Relaxed structures: Pm-3m SrTiO3(100) on P42/m PdS(001)

5 cells of SrTiO3(100) on 2 of PdS(001), with [02-1] along [110]; the film is strained by +4.5% and +4.5% in the plane and −2.2% along its normal. The learned potential PET-MAD placed the film on the substrate, for up to three pairs of terminations. DFT then relaxed up to 6 Å on each side of the interface, with the rest of the substrate held and the rest of the film rigid, and the same atoms of each slab alone.

The interface (75 O, 56 Pd, 56 S, 25 Sr and 25 Ti atoms), relaxed in r2SCAN+rVV10:
237
Lattice="6.4478 6.4478 0 -6.4478 6.4478 0 0 0 53.76" pbc="T T F"
Pd -2.421 5.807 6.521
Pd -3.042 3.174 6.936
Pd 3.247 3.256 6.88
S -0.838 4.191 6.943
S 2.305 5.372 7.11
S -4.455 5.189 7.238
S 4.331 7.507 7.21
Pd -0.005 0.051 7.338
Pd 0.211 6.353 7.272
S -1.878 7.766 7.39
S 1.319 1.99 7.497
S 1.331 8.425 7.502
S -1.2 10.928 7.495
Pd 0.001 3.245 8.936
Pd 0.03 9.654 9.018
Pd -3.1 4.891 9.116
Pd 3.51 4.945 9.08
Pd 3.013 7.947 9.112
Pd -3.446 8.016 9.136
S -1.254 4.435 10.509
S 1.186 2.03 10.561
S 1.229 8.422 10.586
S -1.199 10.885 10.579
Pd -0.014 6.425 10.719
Pd -6.44 6.451 10.743
S -4.461 5.212 10.903
S 1.987 5.209 10.857
S -1.981 7.683 10.896
S 4.48 7.674 10.893
Pd -1.661 3.022 12.383
Pd 1.661 3.426 12.383
Pd -3.224 6.448 12.383
Pd 3.224 6.448 12.383
Pd -1.661 9.47 12.383
Pd 1.661 9.874 12.383
S -4.464 5.201 13.898
S 1.984 5.201 13.898
S -1.984 7.695 13.898
S 4.464 7.695 13.898
Pd 0 0 14.037
Pd 0 6.448 14.037
S 1.247 1.984 14.175
S -1.247 4.464 14.175
S 1.247 8.431 14.175
S -1.247 10.912 14.175
Pd 0 3.224 15.691
Pd -3.022 4.787 15.691
Pd 3.426 4.787 15.691
Pd -3.426 8.108 15.691
Pd 3.022 8.108 15.691
Pd 0 9.672 15.691
S 1.247 1.984 17.205
S -1.247 4.464 17.205
S 1.247 8.431 17.205
S -1.247 10.912 17.205
Pd 0 0 17.344
Pd 0 6.448 17.344
S -4.464 5.201 17.483
S 1.984 5.201 17.483
S -1.984 7.695 17.483
S 4.464 7.695 17.483
Pd -1.661 3.022 18.998
Pd 1.661 3.426 18.998
Pd -3.224 6.448 18.998
Pd 3.224 6.448 18.998
Pd -1.661 9.47 18.998
Pd 1.661 9.874 18.998
S -4.464 5.201 20.513
S 1.984 5.201 20.513
S -1.984 7.695 20.513
S 4.464 7.695 20.513
Pd 0 0 20.652
Pd 0 6.448 20.652
S 1.247 1.984 20.791
S -1.247 4.464 20.791
S 1.247 8.431 20.791
S -1.247 10.912 20.791
Pd 0 3.224 22.306
Pd -3.022 4.787 22.306
Pd 3.426 4.787 22.306
Pd -3.426 8.108 22.306
Pd 3.022 8.108 22.306
Pd 0 9.672 22.306
S 1.272 2.014 23.824
S -1.245 4.461 23.834
S 1.253 8.434 23.846
S -1.227 10.948 23.801
Pd 0.009 6.444 23.921
Pd -6.421 6.466 23.968
S -4.471 5.16 24.124
S 1.996 5.237 24.088
S -1.975 7.671 24.054
S 4.488 7.712 24.081
Pd -1.511 9.453 25.541
Pd -1.595 2.992 25.647
Pd 1.707 3.483 25.585
Pd -3.179 6.383 25.601
Pd 3.278 6.438 25.602
Pd 1.638 9.881 25.698
S -1.811 7.627 26.957
S 4.561 7.606 27.064
S -4.378 5.15 27.206
S 2.109 5.225 27.211
Pd -6.336 6.357 27.236
S 1.409 1.985 27.303
Pd 0.139 6.419 27.34
S -1.121 10.808 27.401
S -1.157 4.379 27.533
S 1.297 8.509 27.621
Pd -2.989 8.867 28.376
Pd 3.312 8.404 28.74
Pd 0.464 3.385 28.802
O -1.383 8.572 30.041
Ti 0.26 9.296 30.01
O -1.55 1.802 30.147
O 2.204 3.095 30.115
Ti -2.269 4.164 30.146
Ti 1.71 5.395 30.2
O 3.646 5.734 30.187
Ti 5.378 6.433 30.216
O 2.476 9.731 30.19
O -0.237 4.617 30.309
O -2.856 5.872 30.25
O 1.152 7.052 30.308
Ti -3.801 7.601 30.294
O -0.179 11.034 30.253
O -5.463 7.053 30.404
Sr -0.916 6.678 31.879
Sr -2.304 10.319 31.927
Sr 0.231 2.716 32.006
O -2.126 3.886 31.995
O 1.816 5.071 32.03
O 5.487 6.404 32.034
O -3.309 7.841 32.034
Sr 2.891 7.943 32.013
O 0.453 9.084 31.973
Sr -4.936 5.129 32.055
O -1.521 1.919 33.912
Ti -2.323 4.038 33.919
O -0.2 4.57 33.922
Ti 1.535 5.284 33.92
O -2.806 5.813 33.922
Ti 5.355 6.551 33.941
O -5.351 7.138 33.879
O 1.066 7.085 33.877
Ti -3.648 7.86 33.94
O -1.472 8.441 33.928
Ti 0.231 9.149 33.895
O 2.391 9.753 33.914
O -0.236 10.961 33.933
O 2.337 3.204 33.959
O 3.645 5.854 33.986
Sr 0.394 2.627 35.823
O -2.185 3.916 35.823
Sr -4.764 5.206 35.823
O 1.684 5.206 35.823
Sr -0.896 6.495 35.823
O 5.552 6.495 35.823
O -3.475 7.785 35.823
Sr 2.973 7.785 35.823
O 0.394 9.074 35.823
Sr -2.185 10.364 35.823
O -1.54 1.982 37.732
O 2.328 3.271 37.732
Ti -2.185 3.916 37.732
O -0.251 4.561 37.732
Ti 1.684 5.206 37.732
O -2.83 5.85 37.732
O 3.618 5.85 37.732
Ti 5.552 6.495 37.732
O -5.409 7.14 37.732
O 1.039 7.14 37.732
Ti -3.475 7.785 37.732
O -1.54 8.43 37.732
Ti 0.394 9.074 37.732
O 2.328 9.719 37.732
O -0.251 11.009 37.732
Sr 0.394 2.627 39.64
O -2.185 3.916 39.64
Sr -4.764 5.206 39.64
O 1.684 5.206 39.64
Sr -0.896 6.495 39.64
O 5.552 6.495 39.64
O -3.475 7.785 39.64
Sr 2.973 7.785 39.64
O 0.394 9.074 39.64
Sr -2.185 10.364 39.64
O -1.54 1.982 41.549
O 2.328 3.271 41.549
Ti -2.185 3.916 41.549
O -0.251 4.561 41.549
Ti 1.684 5.206 41.549
O -2.83 5.85 41.549
O 3.618 5.85 41.549
Ti 5.552 6.495 41.549
O -5.409 7.14 41.549
O 1.039 7.14 41.549
Ti -3.475 7.785 41.549
O -1.54 8.43 41.549
Ti 0.394 9.074 41.549
O 2.328 9.719 41.549
O -0.251 11.009 41.549
Sr 0.432 2.696 43.362
O -2.213 3.863 43.436
O 1.656 5.152 43.436
Sr -4.726 5.275 43.362
O 5.525 6.442 43.436
Sr -0.858 6.565 43.362
O -3.502 7.732 43.436
Sr 3.011 7.854 43.362
O 0.367 9.021 43.436
Sr -2.147 10.433 43.362
O -1.498 1.967 45.345
O 2.37 3.257 45.345
O -0.288 4.586 45.346
O -2.788 5.836 45.345
O 3.58 5.876 45.346
O 1.081 7.126 45.345
O -5.447 7.165 45.346
O -1.578 8.455 45.346
O 2.291 9.745 45.346
O -0.209 10.994 45.345
Ti -2.103 4.08 45.401
Ti 1.765 5.369 45.401
Ti 5.634 6.659 45.401
Ti -3.393 7.948 45.401
Ti 0.476 9.238 45.401
Sr 0.482 2.804 46.98
Sr -4.676 5.384 46.98
Sr -0.807 6.673 46.98
Sr 3.062 7.963 46.98
Sr -2.097 10.542 46.98
O -2.233 3.816 47.236
O 1.636 5.106 47.236
O 5.504 6.395 47.236
O -3.523 7.685 47.236
O 0.346 8.974 47.236

The strained slab of Pm-3m SrTiO3(100) alone (75 O, 25 Sr and 25 Ti atoms), relaxed in r2SCAN+rVV10:
125
Lattice="6.4478 6.4478 0 -6.4478 6.4478 0 0 0 30.24" pbc="T T F"
O -1.469 1.908 6.581
O 2.4 3.197 6.581
Ti -2.339 4.016 6.647
O -0.13 4.584 6.581
Ti 1.53 5.306 6.647
O -2.758 5.777 6.581
O 3.738 5.874 6.581
Ti 5.399 6.595 6.647
O 1.111 7.066 6.581
O -5.289 7.163 6.581
Ti -3.628 7.885 6.647
O -1.42 8.453 6.581
Ti 0.24 9.174 6.647
O 2.449 9.743 6.581
O -0.179 10.935 6.581
Sr 0.288 2.703 8.312
Sr -4.87 5.282 8.312
Sr -1.001 6.572 8.312
Sr 2.867 7.862 8.312
Sr -2.291 10.441 8.312
O -2.082 3.887 8.443
O 1.787 5.176 8.443
O 5.655 6.466 8.443
O -3.372 7.756 8.443
O 0.497 9.045 8.443
O -1.499 1.94 10.352
O 2.369 3.23 10.352
Ti -2.342 4.016 10.363
O -0.175 4.587 10.352
Ti 1.527 5.306 10.363
O -2.789 5.809 10.352
O 3.694 5.877 10.352
Ti 5.396 6.595 10.363
O 1.08 7.099 10.352
O -5.333 7.166 10.352
Ti -3.631 7.885 10.363
O -1.465 8.456 10.352
Ti 0.237 9.174 10.363
O 2.404 9.745 10.352
O -0.21 10.967 10.352
Sr 0.411 2.64 12.253
O -2.168 3.93 12.253
Sr -4.747 5.22 12.253
O 1.7 5.22 12.253
Sr -0.879 6.509 12.253
O 5.569 6.509 12.253
O -3.458 7.799 12.253
Sr 2.99 7.799 12.253
O 0.411 9.088 12.253
Sr -2.168 10.378 12.253
O -1.524 1.996 14.161
O 2.345 3.285 14.161
Ti -2.168 3.93 14.161
O -0.234 4.575 14.161
Ti 1.7 5.22 14.161
O -2.813 5.864 14.161
O 3.635 5.864 14.161
Ti 5.569 6.509 14.161
O -5.392 7.154 14.161
O 1.056 7.154 14.161
Ti -3.458 7.799 14.161
O -1.523 8.444 14.161
Ti 0.411 9.088 14.161
O 2.345 9.733 14.161
O -0.234 11.023 14.161
Sr 0.411 2.64 16.07
O -2.168 3.93 16.07
Sr -4.747 5.22 16.07
O 1.7 5.22 16.07
Sr -0.879 6.509 16.07
O 5.569 6.509 16.07
O -3.458 7.799 16.07
Sr 2.99 7.799 16.07
O 0.411 9.088 16.07
Sr -2.168 10.378 16.07
O -1.524 1.996 17.978
O 2.345 3.285 17.978
Ti -2.168 3.93 17.978
O -0.234 4.575 17.978
Ti 1.7 5.22 17.978
O -2.813 5.864 17.978
O 3.635 5.864 17.978
Ti 5.569 6.509 17.978
O -5.392 7.154 17.978
O 1.056 7.154 17.978
Ti -3.458 7.799 17.978
O -1.523 8.444 17.978
Ti 0.411 9.088 17.978
O 2.345 9.733 17.978
O -0.234 11.023 17.978
Sr 0.449 2.71 19.791
Sr -4.71 5.289 19.791
Sr -0.841 6.579 19.791
Sr 3.028 7.868 19.791
Sr -2.13 10.447 19.791
O -2.196 3.877 19.866
O 1.673 5.166 19.866
O 5.542 6.456 19.866
O -3.485 7.745 19.866
O 0.383 9.035 19.866
O -1.482 1.981 21.774
O 2.387 3.271 21.774
Ti -2.087 4.094 21.83
O -0.272 4.6 21.775
Ti 1.782 5.383 21.83
O -2.771 5.85 21.774
O 3.597 5.89 21.775
Ti 5.651 6.673 21.83
O 1.098 7.139 21.774
O -5.43 7.179 21.775
Ti -3.376 7.962 21.83
O -1.561 8.469 21.775
Ti 0.493 9.252 21.83
O 2.308 9.758 21.775
O -0.192 11.008 21.774
Sr 0.499 2.818 23.41
Sr -4.659 5.397 23.41
Sr -0.79 6.687 23.41
Sr 3.078 7.977 23.41
Sr -2.08 10.556 23.41
O -2.216 3.83 23.665
O 1.652 5.12 23.665
O 5.521 6.409 23.665
O -3.506 7.699 23.665
O 0.363 8.988 23.665

The interface (75 O, 56 Pd, 56 S, 25 Sr and 25 Ti atoms), relaxed in r2SCAN+rVV10:
237
Lattice="6.4478 6.4478 0 -6.4478 6.4478 0 0 0 56" pbc="T T F"
Pd -2.421 5.807 7.505
Pd -3.042 3.174 7.92
Pd 3.247 3.256 7.865
S -0.838 4.191 7.927
S 2.305 5.372 8.094
S -4.455 5.189 8.222
S 4.331 7.507 8.194
Pd -0.005 0.051 8.323
Pd 0.211 6.353 8.256
S -1.878 7.766 8.375
S 1.319 1.99 8.482
S 1.331 8.425 8.486
S -1.2 10.928 8.479
Pd 0.001 3.245 9.92
Pd 0.03 9.654 10.003
Pd -3.1 4.891 10.1
Pd 3.51 4.945 10.064
Pd 3.013 7.947 10.096
Pd -3.446 8.016 10.12
S 1.186 2.03 11.545
S -1.254 4.435 11.493
S 1.229 8.422 11.571
S -1.199 10.885 11.564
Pd -0.014 6.425 11.703
Pd -6.44 6.451 11.727
S 1.987 5.209 11.841
S -4.461 5.212 11.888
S -1.981 7.683 11.88
S 4.48 7.674 11.877
Pd -1.661 3.022 13.367
Pd 1.661 3.426 13.367
Pd -3.224 6.448 13.367
Pd 3.224 6.448 13.367
Pd -1.661 9.47 13.367
Pd 1.661 9.874 13.367
S -4.464 5.201 14.882
S 1.984 5.201 14.882
S -1.984 7.695 14.882
S 4.464 7.695 14.882
Pd 0 0 15.021
Pd 0 6.448 15.021
S 1.247 1.984 15.16
S -1.247 4.464 15.16
S 1.247 8.431 15.16
S -1.247 10.912 15.16
Pd 0 3.224 16.675
Pd -3.022 4.787 16.675
Pd 3.426 4.787 16.675
Pd -3.426 8.108 16.675
Pd 3.022 8.108 16.675
Pd 0 9.672 16.675
S 1.247 1.984 18.19
S -1.247 4.464 18.19
S 1.247 8.431 18.19
S -1.247 10.912 18.19
Pd 0 0 18.329
Pd 0 6.448 18.329
S -4.464 5.201 18.468
S 1.984 5.201 18.468
S -1.984 7.695 18.468
S 4.464 7.695 18.468
Pd -1.661 3.022 19.983
Pd 1.661 3.426 19.983
Pd -3.224 6.448 19.983
Pd 3.224 6.448 19.983
Pd -1.661 9.47 19.983
Pd 1.661 9.874 19.983
S -4.464 5.201 21.498
S 1.984 5.201 21.498
S -1.984 7.695 21.498
S 4.464 7.695 21.498
Pd 0 0 21.636
Pd 0 6.448 21.636
S 1.247 1.984 21.775
S -1.247 4.464 21.775
S 1.247 8.431 21.775
S -1.247 10.912 21.775
Pd 0 3.224 23.29
Pd -3.022 4.787 23.29
Pd 3.426 4.787 23.29
Pd -3.426 8.108 23.29
Pd 3.022 8.108 23.29
Pd 0 9.672 23.29
S 1.256 1.984 24.772
S -1.238 4.454 24.812
S 1.223 8.418 24.8
S -1.254 10.903 24.827
Pd -0.007 6.444 24.923
Pd 6.443 6.444 24.942
S -4.476 5.185 25.089
S 1.997 5.25 25.061
S -1.989 7.68 25.103
S 4.455 7.686 25.091
Pd 1.69 3.461 26.509
Pd -1.521 2.966 26.585
Pd -3.173 6.363 26.614
Pd 3.202 6.459 26.619
Pd 1.466 9.885 26.591
Pd -1.607 9.449 26.656
S 1.303 1.866 28.085
S -4.484 5.125 28.143
S -1.913 7.605 28.117
S 2.076 5.147 28.175
S 4.409 7.706 28.157
Pd -0.044 12.766 28.213
Pd 0.11 6.393 28.371
S -1.07 4.281 28.529
S 1.101 8.563 28.541
S -1.385 10.87 28.483
Pd 3.176 9.622 28.847
Pd -3.584 8.088 29.636
Pd 0.161 2.671 29.77
O -2.599 7.853 31.36
O -0.828 2.949 31.479
Sr 2.381 4.413 31.516
O 4.647 5.51 31.463
O 0.803 6.636 31.481
Sr -0.215 9.198 31.469
O 2.136 10.46 31.461
Sr -1.526 5.444 31.599
Sr -5.484 6.393 31.623
Sr 3.584 7.98 31.642
O 1.517 2.145 33.014
Ti -0.192 2.846 33.297
Ti -4.075 4.114 33.297
O 0.292 4.664 33.333
Ti 4.908 5.45 33.279
O -3.614 5.986 33.287
Ti 1.033 6.764 33.311
O 5.476 7.277 33.35
Ti -2.8 8.045 33.297
O -2.375 9.868 33.285
O 0.186 11.159 33.298
O 2.801 6.088 33.375
O -1.062 7.347 33.448
O 1.54 8.57 33.366
O -2.371 3.44 33.477
O -0.314 2.758 35.208
O 4.718 5.358 35.243
O -3.099 7.982 35.191
Sr 2.262 4.16 35.288
Sr -1.599 5.41 35.279
O 0.852 6.617 35.258
Sr -5.48 6.666 35.291
Sr 3.552 7.965 35.293
Sr -0.298 9.312 35.269
O 2.088 10.561 35.251
O 1.546 2.161 37.125
Ti -0.388 2.806 37.125
O -2.322 3.451 37.125
O 0.257 4.74 37.125
Ti 4.77 5.385 37.125
O -3.612 6.03 37.125
O 2.836 6.03 37.125
Ti 0.901 6.675 37.125
O -1.033 7.319 37.125
O 5.415 7.319 37.125
Ti -2.967 7.964 37.125
O 1.546 8.609 37.125
O -2.322 9.899 37.125
Ti 2.191 10.543 37.125
O 0.257 11.188 37.125
O -0.388 2.806 39.034
Sr 2.191 4.095 39.034
Sr -1.678 5.385 39.034
O 4.77 5.385 39.034
Sr -5.546 6.675 39.034
O 0.901 6.675 39.034
O -2.967 7.964 39.034
Sr 3.481 7.964 39.034
Sr -0.388 9.254 39.034
O 2.191 10.543 39.034
O 1.546 2.161 40.942
Ti -0.388 2.806 40.942
O -2.322 3.451 40.942
O 0.257 4.74 40.942
Ti 4.77 5.385 40.942
O -3.612 6.03 40.942
O 2.836 6.03 40.942
Ti 0.901 6.675 40.942
O -1.033 7.319 40.942
O 5.415 7.319 40.942
Ti -2.967 7.964 40.942
O 1.546 8.609 40.942
O -2.322 9.899 40.942
Ti 2.191 10.543 40.942
O 0.257 11.188 40.942
O -0.388 2.806 42.85
Sr 2.191 4.095 42.85
Sr -1.678 5.385 42.85
O 4.77 5.385 42.85
Sr -5.546 6.675 42.85
O 0.901 6.675 42.85
O -2.967 7.964 42.85
Sr 3.481 7.964 42.85
Sr -0.388 9.254 42.85
O 2.191 10.543 42.85
Ti -0.56 2.734 44.736
O 0.284 4.792 44.747
Ti 4.599 5.313 44.736
O -3.585 6.082 44.747
Ti 0.73 6.602 44.736
O 5.442 7.371 44.747
Ti -3.139 7.892 44.736
O 1.573 8.661 44.747
O -2.295 9.95 44.747
Ti 2.019 10.471 44.736
O 1.61 2.143 44.752
O -2.258 3.433 44.752
O 2.9 6.012 44.752
O -0.969 7.301 44.752
O 0.321 11.17 44.752
O -0.312 2.788 46.661
O 4.846 5.367 46.661
O 0.978 6.657 46.661
O -2.891 7.947 46.661
O 2.267 10.526 46.661
Sr 2.077 4.164 46.797
Sr -1.792 5.454 46.797
Sr -5.661 6.743 46.797
Sr 3.366 8.033 46.797
Sr -0.502 9.322 46.797
O 1.629 2.109 48.518
Ti -0.483 2.98 48.46
O -2.239 3.399 48.518
O 0.241 4.655 48.546
Ti 4.675 5.559 48.46
O -3.627 5.945 48.546
O 2.919 5.978 48.518
Ti 0.806 6.848 48.46
O 5.4 7.234 48.546
O -0.95 7.268 48.518
Ti -3.062 8.138 48.46
O 1.531 8.524 48.546
O -2.338 9.813 48.546
Ti 2.096 10.717 48.46
O 0.34 11.136 48.518

The strained slab of Pm-3m SrTiO3(100) alone (75 O, 25 Sr and 25 Ti atoms), relaxed in r2SCAN+rVV10:
125
Lattice="6.4478 6.4478 0 -6.4478 6.4478 0 0 0 30.24" pbc="T T F"
O -0.302 2.847 6.559
O 4.857 5.426 6.559
O 0.988 6.715 6.56
O -2.881 8.005 6.559
O 2.277 10.584 6.559
Sr 2.005 4.013 6.819
Sr -1.864 5.303 6.819
Sr -5.733 6.592 6.819
Sr 3.294 7.882 6.819
Sr -0.575 9.171 6.819
Ti -0.56 2.726 8.4
Ti 4.598 5.305 8.4
Ti 0.73 6.595 8.4
Ti -3.139 7.884 8.4
Ti 2.019 10.463 8.4
O 1.551 2.12 8.456
O -2.318 3.41 8.457
O 0.221 4.774 8.456
O 2.84 5.989 8.457
O -3.648 6.064 8.457
O -1.029 7.278 8.456
O 5.38 7.353 8.456
O 1.511 8.643 8.456
O -2.358 9.932 8.456
O 0.261 11.147 8.456
O -0.349 2.827 10.36
Sr 2.111 4.059 10.442
Sr -1.757 5.349 10.442
O 4.809 5.406 10.36
Sr -5.626 6.638 10.442
O 0.94 6.696 10.36
Sr 3.401 7.928 10.442
O -2.929 7.985 10.36
Sr -0.468 9.217 10.442
O 2.23 10.564 10.36
O 1.536 2.158 12.253
Ti -0.398 2.803 12.253
O -2.333 3.448 12.253
O 0.246 4.737 12.253
Ti 4.76 5.382 12.253
O -3.622 6.027 12.253
O 2.825 6.027 12.253
Ti 0.891 6.671 12.253
O -1.043 7.316 12.253
O 5.405 7.316 12.253
Ti -2.978 7.961 12.253
O 1.536 8.606 12.253
O -2.333 9.895 12.253
Ti 2.181 10.54 12.253
O 0.246 11.185 12.253
O -0.398 2.803 14.162
Sr 2.181 4.092 14.162
Sr -1.688 5.382 14.162
O 4.76 5.382 14.162
Sr -5.557 6.671 14.162
O 0.891 6.671 14.162
O -2.978 7.961 14.162
Sr 3.47 7.961 14.162
Sr -0.398 9.251 14.162
O 2.181 10.54 14.162
O 1.536 2.158 16.07
Ti -0.398 2.803 16.07
O -2.333 3.448 16.07
O 0.246 4.737 16.07
Ti 4.76 5.382 16.07
O -3.622 6.027 16.07
O 2.825 6.027 16.07
Ti 0.891 6.671 16.07
O -1.043 7.316 16.07
O 5.405 7.316 16.07
Ti -2.978 7.961 16.07
O 1.536 8.606 16.07
O -2.333 9.895 16.07
Ti 2.181 10.54 16.07
O 0.246 11.185 16.07
O -0.398 2.803 17.978
Sr 2.181 4.092 17.978
Sr -1.688 5.382 17.978
O 4.76 5.382 17.978
Sr -5.557 6.671 17.978
O 0.891 6.671 17.978
O -2.978 7.961 17.978
Sr 3.47 7.961 17.978
Sr -0.398 9.251 17.978
O 2.181 10.54 17.978
O 1.6 2.14 19.88
Ti -0.57 2.731 19.864
O -2.269 3.43 19.88
O 0.273 4.789 19.875
Ti 4.588 5.31 19.864
O 2.889 6.009 19.88
O -3.595 6.079 19.875
Ti 0.719 6.599 19.864
O -0.979 7.298 19.88
O 5.431 7.368 19.875
Ti -3.149 7.889 19.864
O 1.563 8.658 19.875
O -2.306 9.947 19.875
Ti 2.009 10.468 19.864
O 0.31 11.167 19.88
O -0.322 2.785 21.789
O 4.836 5.364 21.789
O 0.967 6.654 21.789
O -2.901 7.944 21.789
O 2.257 10.523 21.789
Sr 2.067 4.161 21.925
Sr -1.802 5.451 21.925
Sr -5.671 6.74 21.925
Sr 3.356 8.03 21.925
Sr -0.513 9.319 21.925
O 1.619 2.106 23.645
Ti -0.493 2.977 23.588
O -2.25 3.396 23.645
Ti 4.665 5.556 23.588
O 2.909 5.975 23.645
Ti 0.796 6.845 23.588
O -0.96 7.265 23.645
Ti -3.073 8.135 23.588
Ti 2.086 10.714 23.588
O 0.329 11.133 23.645
O 0.231 4.652 23.674
O -3.638 5.942 23.674
O 5.389 7.231 23.674
O 1.521 8.521 23.674
O -2.348 9.81 23.674
